Relaxed structures from a DFT study of interstitial Cu at the As core of the 30° Shockley partial in GaAs (F-43m)

They can include metastable forms and reference structures, such as a clean host or a free molecule. Learned potentials proposed many of the starting structures, and made any amorphous part.

The defect in the dipole's cell (As288CuGa288, charge -1), relaxed in r2SCAN:
577
Lattice="21.4436 -19.6645 0.9696 20.3312 19.6645 -0.8532 0 0 16.0337" pbc="T T T"
As 12.5 9.416 -0.36
Ga 28.731 10.256 -0.281
As 17.194 6.128 -0.184
As 24.156 6.13 -0.151
Ga 19.515 6.941 -0.15
Ga 26.462 6.952 -0.203
As 19.492 9.396 -0.162
As 26.434 9.405 -0.205
Ga 14.835 10.22 -0.232
Ga 21.81 10.212 -0.155
As 14.857 12.679 -0.204
Ga 17.261 3.674 -0.114
Ga 24.221 3.677 -0.098
As 21.817 12.667 -0.118
Ga 17.19 13.489 -0.129
Ga 24.132 13.488 -0.143
As 24.167 15.942 -0.067
As 17.251 15.943 -0.043
Ga 19.583 16.775 -0.014
As 12.791 -0.445 0.134
Ga 15.085 0.393 0.062
Ga 26.86 -2.856 0.235
Ga 12.942 -2.89 0.287
As 31.642 -3.585 0.394
Ga 10.682 -6.126 0.485
Ga 31.623 -6.066 0.494
As 10.648 -3.671 0.518
As 8.388 -6.97 0.606
Ga 6.152 -2.91 0.734
Ga 33.998 -2.806 0.863
As 6.322 -0.446 0.884
Ga 4.038 0.416 0.957
As 41.204 -0.426 1.109
Ga 38.922 0.413 1.166
As 4.237 2.876 1.207
As 34.158 -0.365 1.282
Ga 6.583 3.693 1.341
As 6.64 6.152 1.37
Ga 34.488 3.749 1.507
As 34.527 6.19 1.536
Ga 8.98 6.941 1.568
Ga 11.331 10.258 1.619
As 11.41 2.799 1.698
As 32.188 2.998 1.675
As 13.686 6.12 1.727
Ga 29.909 7.007 1.672
As 29.892 9.446 1.695
Ga 13.733 3.656 1.817
Ga 27.68 3.684 1.85
As 27.624 6.141 1.791
Ga 16.015 6.941 1.806
As 16.001 9.4 1.785
As 22.966 9.393 1.846
Ga 18.328 10.213 1.84
Ga 25.276 10.213 1.81
As 25.272 12.663 1.848
As 18.437 2.855 1.91
As 25.384 2.859 1.909
Ga 20.747 3.671 1.919
As 20.682 6.124 1.861
Ga 22.994 6.941 1.854
As 18.343 12.67 1.876
Ga 20.666 13.49 1.896
As 23.223 -0.419 2.044
As 30.041 -0.407 1.952
Ga 18.568 0.403 2.042
Ga 25.521 0.405 2.007
As 20.718 15.946 1.979
Ga 23.039 16.78 1.962
As 16.274 -0.421 2.073
Ga 11.539 0.342 2.112
As 18.728 -16.789 2.211
Ga 21.041 -15.959 2.179
As 21.045 -3.686 2.186
Ga 16.395 -2.873 2.204
Ga 23.356 -2.87 2.188
As 21.107 -13.503 2.253
Ga 16.499 -12.668 2.312
Ga 23.426 -12.683 2.265
As 16.504 -10.219 2.333
As 23.45 -10.227 2.289
Ga 18.812 -9.405 2.29
Ga 25.775 -9.415 2.333
As 18.791 -6.954 2.27
As 25.769 -6.958 2.304
Ga 14.152 -6.148 2.341
Ga 21.101 -6.138 2.255
As 14.103 -3.7 2.29
As 28.052 -3.678 2.282
Ga 30.372 -2.82 2.319
Ga 11.87 -9.41 2.445
Ga 28.093 -6.134 2.376
Ga 32.166 0.658 2.376
As 30.45 -10.249 2.483
As 11.848 -6.964 2.461
As 32.794 -6.931 2.535
Ga 7.246 -6.178 2.64
Ga 9.534 -2.856 2.594
As 7.26 -3.742 2.715
Ga 35.136 -6.148 2.758
As 35.189 -3.69 2.845
Ga 37.546 -2.89 2.94
Ga 7.493 0.397 2.912
As 2.864 -0.417 2.951
Ga 0.57 0.416 3.017
As 37.782 -0.437 3.151
Ga 35.501 0.366 3.248
As 9.635 -0.548 3.282
As 7.766 2.839 3.311
As 35.615 2.854 3.46
Ga 10.146 3.589 3.617
As 10.159 6.077 3.596
Ga 33.377 7.002 3.554
As 12.495 9.407 3.65
Ga 31.083 3.853 3.689
As 31.05 6.267 3.679
Ga 12.489 6.931 3.701
Ga 28.737 10.225 3.726
As 14.941 2.836 3.849
As 28.841 2.864 3.841
As 17.193 6.126 3.825
Ga 26.465 6.95 3.802
As 19.491 9.394 3.846
As 26.433 9.398 3.802
Ga 14.827 10.221 3.777
As 14.848 12.684 3.807
As 21.919 2.853 3.932
Ga 17.253 3.672 3.894
Ga 24.22 3.671 3.908
As 24.16 6.125 3.855
Ga 19.514 6.94 3.858
Ga 21.809 10.212 3.854
As 21.815 12.667 3.89
Ga 17.181 13.49 3.883
Ga 24.129 13.489 3.866
As 24.167 15.945 3.946
As 19.761 -0.418 4.048
Ga 22.056 0.401 4.034
Ga 28.914 0.383 3.977
As 17.235 15.946 3.976
Ga 19.566 16.777 3.997
As 12.847 -0.439 4.136
As 26.63 -0.421 4.053
Ga 15.127 0.383 4.084
As 22.185 -16.785 4.175
Ga 17.576 -15.965 4.232
Ga 24.516 -15.959 4.188
As 17.576 -3.69 4.205
As 24.533 -3.692 4.216
Ga 19.875 -2.869 4.177
As 17.64 -13.506 4.298
As 24.585 -13.501 4.268
Ga 19.95 -12.685 4.265
Ga 26.917 -12.684 4.338
As 19.967 -10.229 4.29
Ga 15.347 -9.409 4.346
Ga 22.283 -9.411 4.29
As 15.326 -6.963 4.33
As 22.268 -6.957 4.268
Ga 17.628 -6.141 4.273
Ga 24.587 -6.145 4.293
Ga 12.947 -2.888 4.306
Ga 26.849 -2.865 4.25
As 13.044 -10.226 4.423
As 26.95 -10.221 4.353
As 29.297 -6.93 4.408
As 31.657 -3.582 4.399
Ga 29.284 -9.403 4.461
Ga 10.714 -6.205 4.515
Ga 31.628 -6.064 4.5
As 10.684 -3.778 4.538
As 8.4 -7 4.617
Ga 6.145 -2.881 4.744
Ga 34.037 -2.844 4.855
As 6.266 -0.415 4.886
Ga 32.249 0.653 4.859
Ga 3.997 0.421 4.989
As 41.164 -0.421 5.12
Ga 38.872 0.413 5.198
As 4.225 2.879 5.22
As 34.369 -0.43 5.277
Ga 6.579 3.688 5.292
As 6.637 6.148 5.381
Ga 34.508 3.754 5.481
As 34.534 6.193 5.536
As 32.225 2.977 5.638
Ga 8.981 6.931 5.559
Ga 11.326 10.256 5.625
As 11.38 2.764 5.691
As 13.676 6.102 5.73
Ga 29.904 7.005 5.714
As 29.894 9.438 5.72
Ga 13.714 3.631 5.807
Ga 27.671 3.684 5.828
As 27.618 6.139 5.8
Ga 16.006 6.931 5.812
As 15.996 9.391 5.79
Ga 18.323 10.206 5.846
Ga 25.273 10.202 5.818
As 30.239 -0.349 5.948
As 18.445 2.855 5.913
As 25.377 2.856 5.918
Ga 20.752 3.672 5.926
As 20.685 6.124 5.868
Ga 22.996 6.937 5.859
As 22.963 9.389 5.853
As 25.263 12.649 5.855
As 18.34 12.662 5.882
Ga 20.66 13.485 5.902
Ga 18.62 0.405 6.045
Ga 25.485 0.403 6.042
As 20.706 15.94 5.983
Ga 23.021 16.777 5.966
As 16.345 -0.428 6.068
As 23.199 -0.423 6.064
Ga 11.614 0.328 6.144
As 18.713 -16.787 6.223
Ga 21.03 -15.958 6.19
As 21.044 -3.688 6.195
Ga 16.423 -2.88 6.209
Ga 23.352 -2.873 6.199
As 21.101 -13.501 6.262
Ga 16.504 -12.667 6.316
Ga 23.422 -12.68 6.273
As 16.505 -10.22 6.341
As 23.45 -10.222 6.298
Ga 18.813 -9.405 6.298
Ga 25.775 -9.406 6.346
As 18.791 -6.955 6.279
As 25.775 -6.947 6.314
Ga 14.173 -6.169 6.347
Ga 21.1 -6.14 6.264
As 14.137 -3.721 6.282
As 28.074 -3.656 6.288
Ga 30.399 -2.782 6.318
Ga 28.102 -6.118 6.384
As 30.448 -10.256 6.49
Ga 11.891 -9.472 6.455
As 11.893 -7.047 6.463
As 32.788 -6.932 6.546
Ga 7.236 -6.205 6.637
Ga 9.55 -3.031 6.602
As 7.234 -3.767 6.718
Ga 35.129 -6.147 6.777
As 35.172 -3.688 6.879
Ga 37.522 -2.877 6.958
As 2.812 -0.42 6.956
Ga 0.542 0.421 7.016
Ga 7.339 0.404 6.952
As 9.524 -0.634 7.212
As 37.697 -0.416 7.195
Ga 35.404 0.448 7.332
As 7.754 2.834 7.298
As 35.593 2.906 7.482
Ga 10.149 3.581 7.614
As 10.154 6.07 7.596
Ga 33.38 6.973 7.57
Ga 31.084 3.728 7.677
As 31.071 6.177 7.68
Ga 12.486 6.926 7.702
As 12.492 9.402 7.654
Ga 28.729 10.229 7.734
As 14.949 2.842 7.845
As 28.812 2.884 7.841
As 17.196 6.128 7.83
Ga 26.46 6.94 7.813
As 26.431 9.39 7.811
Ga 14.827 10.212 7.783
As 14.851 12.673 7.812
Ga 28.996 0.441 7.913
As 21.92 2.852 7.943
Ga 17.261 3.675 7.894
Ga 24.222 3.674 7.918
As 24.155 6.125 7.865
Ga 19.516 6.941 7.865
As 19.49 9.394 7.854
Ga 21.807 10.209 7.862
As 21.808 12.663 7.898
Ga 17.182 13.485 7.887
Ga 24.12 13.481 7.872
As 24.144 15.934 7.949
As 26.696 -0.408 8.033
As 17.239 15.94 7.973
Ga 19.566 16.774 8.002
As 12.955 -0.464 8.091
As 19.763 -0.419 8.072
Ga 15.204 0.398 8.051
Ga 22.051 0.4 8.058
As 22.178 -16.782 8.182
Ga 17.573 -15.957 8.247
Ga 24.508 -15.951 8.194
As 17.582 -3.696 8.221
As 24.54 -3.683 8.224
Ga 19.879 -2.871 8.19
As 17.635 -13.5 8.311
As 24.581 -13.495 8.277
Ga 19.946 -12.68 8.275
Ga 26.916 -12.691 8.346
As 19.966 -10.224 8.301
Ga 22.282 -9.407 8.299
As 15.331 -6.974 8.346
As 22.27 -6.952 8.277
Ga 17.632 -6.147 8.287
Ga 24.59 -6.138 8.301
Ga 12.991 -2.921 8.29
Ga 26.858 -2.856 8.252
As 13.046 -10.254 8.45
As 26.948 -10.226 8.363
Ga 15.346 -9.422 8.359
As 29.293 -6.932 8.417
As 31.642 -3.583 8.411
Ga 29.281 -9.406 8.466
Ga 10.74 -6.308 8.488
Ga 31.622 -6.065 8.511
As 10.761 -3.903 8.493
As 8.397 -7.004 8.618
Ga 6.115 -2.898 8.745
Ga 33.998 -2.805 8.879
As 6.147 -0.428 8.906
Ga 3.905 0.434 8.995
As 41.173 -0.426 9.122
Ga 38.9 0.414 9.181
As 4.214 2.881 9.227
As 34.163 -0.363 9.299
Ga 6.583 3.667 9.292
As 6.636 6.133 9.39
Ga 34.488 3.748 9.531
As 34.527 6.189 9.566
Ga 8.979 6.928 9.559
Ga 11.327 10.252 9.631
As 11.428 2.8 9.686
As 32.188 2.997 9.695
As 13.69 6.125 9.733
Ga 29.909 6.997 9.691
As 29.895 9.433 9.713
As 9.579 -0.643 9.78
Ga 13.744 3.666 9.807
As 27.623 6.135 9.809
Ga 16.018 6.943 9.819
As 16 9.4 9.8
Ga 25.276 10.207 9.823
As 18.441 2.856 9.921
As 25.383 2.857 9.928
Ga 20.749 3.673 9.933
Ga 27.679 3.68 9.868
As 20.684 6.125 9.877
Ga 22.996 6.94 9.87
As 22.965 9.391 9.861
Ga 18.326 10.212 9.856
As 18.337 12.668 9.893
As 25.27 12.656 9.857
Ga 20.657 13.486 9.912
As 30.042 -0.406 9.971
Ga 11.768 0.376 10.037
Ga 25.52 0.404 10.029
As 20.7 15.94 9.995
Ga 23.015 16.773 9.975
As 16.33 -0.425 10.084
As 23.222 -0.419 10.071
Ga 18.609 0.406 10.063
As 18.716 -16.788 10.229
Ga 21.027 -15.954 10.196
As 21.047 -3.685 10.21
Ga 16.424 -2.878 10.22
Ga 23.357 -2.87 10.209
As 21.099 -13.499 10.27
Ga 16.498 -12.669 10.334
Ga 23.418 -12.678 10.281
As 23.446 -10.223 10.307
Ga 18.811 -9.406 10.311
As 18.792 -6.954 10.295
As 25.766 -6.954 10.323
Ga 21.102 -6.138 10.276
As 14.139 -3.721 10.297
As 28.051 -3.676 10.3
Ga 30.371 -2.819 10.337
As 16.503 -10.22 10.358
Ga 25.771 -9.41 10.352
Ga 14.171 -6.17 10.356
Ga 28.091 -6.132 10.393
Ga 9.581 -3.026 10.441
Ga 32.169 0.657 10.395
As 30.447 -10.258 10.495
Ga 11.889 -9.466 10.475
As 11.887 -7.037 10.491
As 32.791 -6.935 10.551
Ga 7.244 -6.191 10.64
As 7.258 -3.75 10.701
Ga 35.133 -6.15 10.775
Ga 7.507 0.369 10.825
As 35.186 -3.692 10.863
Ga 37.542 -2.891 10.96
As 2.775 -0.425 10.975
Ga 0.507 0.421 11.042
As 37.781 -0.438 11.176
Ga 35.501 0.364 11.272
As 7.807 2.804 11.283
As 35.614 2.852 11.484
Ga 10.174 3.595 11.609
As 10.164 6.079 11.594
Ga 33.377 7.005 11.59
Ga 31.084 3.853 11.71
As 31.05 6.268 11.702
Ga 12.495 6.931 11.708
As 12.496 9.406 11.663
Ga 28.738 10.229 11.738
As 17.197 6.13 11.839
Ga 26.465 6.951 11.819
As 26.434 9.4 11.817
Ga 14.829 10.221 11.793
As 14.847 12.684 11.824
As 14.943 2.85 11.853
As 28.842 2.865 11.861
Ga 17.26 3.676 11.904
Ga 24.218 3.672 11.926
As 24.16 6.126 11.873
Ga 19.517 6.941 11.874
As 19.493 9.395 11.862
Ga 21.81 10.211 11.87
As 21.815 12.665 11.904
Ga 17.181 13.489 11.902
Ga 24.128 13.485 11.876
As 24.165 15.939 11.947
Ga 28.914 0.384 11.997
As 21.916 2.854 11.95
As 17.235 15.945 11.996
Ga 19.565 16.776 12.019
As 12.881 -0.448 12.08
As 19.754 -0.415 12.088
As 26.631 -0.42 12.074
Ga 15.152 0.401 12.054
Ga 22.052 0.402 12.063
As 22.169 -16.783 12.19
Ga 24.499 -15.951 12.199
As 17.574 -3.687 12.237
As 24.533 -3.691 12.237
Ga 19.875 -2.867 12.202
Ga 17.574 -15.964 12.254
As 17.638 -13.506 12.32
As 24.577 -13.495 12.284
Ga 19.948 -12.684 12.286
Ga 26.913 -12.69 12.348
As 19.967 -10.228 12.312
Ga 22.282 -9.41 12.309
As 22.268 -6.956 12.289
Ga 17.627 -6.139 12.299
Ga 24.587 -6.143 12.313
Ga 12.957 -2.908 12.284
Ga 26.849 -2.864 12.27
As 26.949 -10.226 12.368
Ga 15.346 -9.405 12.373
As 15.324 -6.958 12.363
As 29.297 -6.932 12.423
As 31.657 -3.584 12.416
As 13.043 -10.222 12.476
Ga 29.282 -9.406 12.471
Ga 10.71 -6.198 12.48
Ga 31.627 -6.067 12.516
As 10.685 -3.761 12.482
As 8.399 -6.995 12.622
Ga 6.145 -2.899 12.744
As 6.243 -0.427 12.818
Ga 34.036 -2.846 12.874
Ga 32.251 0.652 12.879
Ga 3.972 0.421 12.953
As 41.156 -0.424 13.162
Ga 38.867 0.411 13.23
As 4.22 2.873 13.218
As 34.37 -0.433 13.298
Ga 6.582 3.652 13.251
As 6.637 6.123 13.382
Ga 34.508 3.754 13.505
Ga 8.973 6.932 13.549
As 34.535 6.193 13.565
Ga 11.328 10.255 13.639
As 9.457 -0.638 13.664
As 11.428 2.812 13.692
As 32.226 2.977 13.658
As 13.686 6.121 13.745
Ga 29.905 7.019 13.732
As 29.89 9.456 13.739
Ga 13.779 3.66 13.846
Ga 27.671 3.69 13.846
As 27.62 6.146 13.819
Ga 16.018 6.942 13.828
As 16.002 9.4 13.807
Ga 25.276 10.209 13.834
As 18.436 2.857 13.932
As 25.377 2.859 13.936
Ga 20.748 3.671 13.944
As 20.683 6.124 13.886
Ga 22.996 6.94 13.877
As 22.966 9.392 13.87
Ga 18.33 10.211 13.863
As 18.347 12.667 13.899
As 25.268 12.659 13.866
Ga 20.668 13.488 13.919
As 30.241 -0.35 13.966
As 20.723 15.943 13.999
Ga 23.044 16.777 13.979
As 16.271 -0.416 14.102
As 23.197 -0.421 14.088
Ga 11.702 0.268 14.073
Ga 18.571 0.405 14.073
Ga 25.485 0.406 14.062
As 18.714 -16.789 14.243
Ga 21.031 -15.958 14.211
As 21.042 -3.687 14.219
Ga 16.398 -2.869 14.229
Ga 23.351 -2.872 14.22
As 21.101 -13.502 14.282
Ga 16.504 -12.664 14.338
Ga 23.422 -12.68 14.291
As 23.451 -10.223 14.316
Ga 18.812 -9.404 14.32
As 18.79 -6.953 14.303
As 25.777 -6.949 14.331
Ga 21.1 -6.139 14.285
As 14.103 -3.693 14.308
As 28.075 -3.659 14.305
Ga 30.4 -2.783 14.336
As 16.505 -10.216 14.365
Ga 25.777 -9.408 14.36
Ga 14.151 -6.144 14.367
Ga 28.104 -6.12 14.4
As 30.448 -10.256 14.502
Ga 11.87 -9.404 14.486
As 11.847 -6.956 14.499
Ga 9.542 -2.91 14.525
As 32.789 -6.933 14.562
Ga 7.24 -6.187 14.647
As 7.254 -3.749 14.718
Ga 35.13 -6.148 14.795
Cu 9.557 1.456 14.774
As 35.173 -3.689 14.897
Ga 7.399 0.313 14.873
Ga 37.525 -2.879 14.979
As 2.869 -0.421 14.973
Ga 0.583 0.416 15.039
As 37.699 -0.419 15.224
As 7.713 2.878 15.321
Ga 35.406 0.444 15.355
As 35.598 2.902 15.5
As 10.159 6.137 15.611
Ga 33.372 6.996 15.586
Ga 10.227 3.697 15.684
Ga 31.084 3.734 15.694
As 31.07 6.185 15.697
Ga 12.51 6.944 15.726
Ga 28.998 0.443 15.929
As 14.944 2.845 15.887
As 28.813 2.888 15.857
As 26.7 -0.408 16.048
As 21.917 2.854 15.96
As 19.737 -0.417 16.089
Ga 22.033 0.402 16.074
As 22.194 -16.785 16.196
Ga 24.525 -15.957 16.208
As 17.562 -3.687 16.239
As 24.542 -3.684 16.24
Ga 19.864 -2.869 16.208
Ga 17.577 -15.959 16.267
As 17.639 -13.502 16.328
As 24.587 -13.501 16.292
Ga 19.95 -12.682 16.294
As 19.97 -10.226 16.318
Ga 22.285 -9.408 16.316
As 22.273 -6.954 16.294
Ga 17.619 -6.139 16.303
Ga 24.593 -6.139 16.318
Ga 26.921 -12.697 16.351
As 26.952 -10.232 16.373
Ga 15.34 -9.406 16.376
As 15.314 -6.957 16.364
As 29.295 -6.935 16.433
As 13.033 -10.221 16.465
Ga 29.283 -9.409 16.481
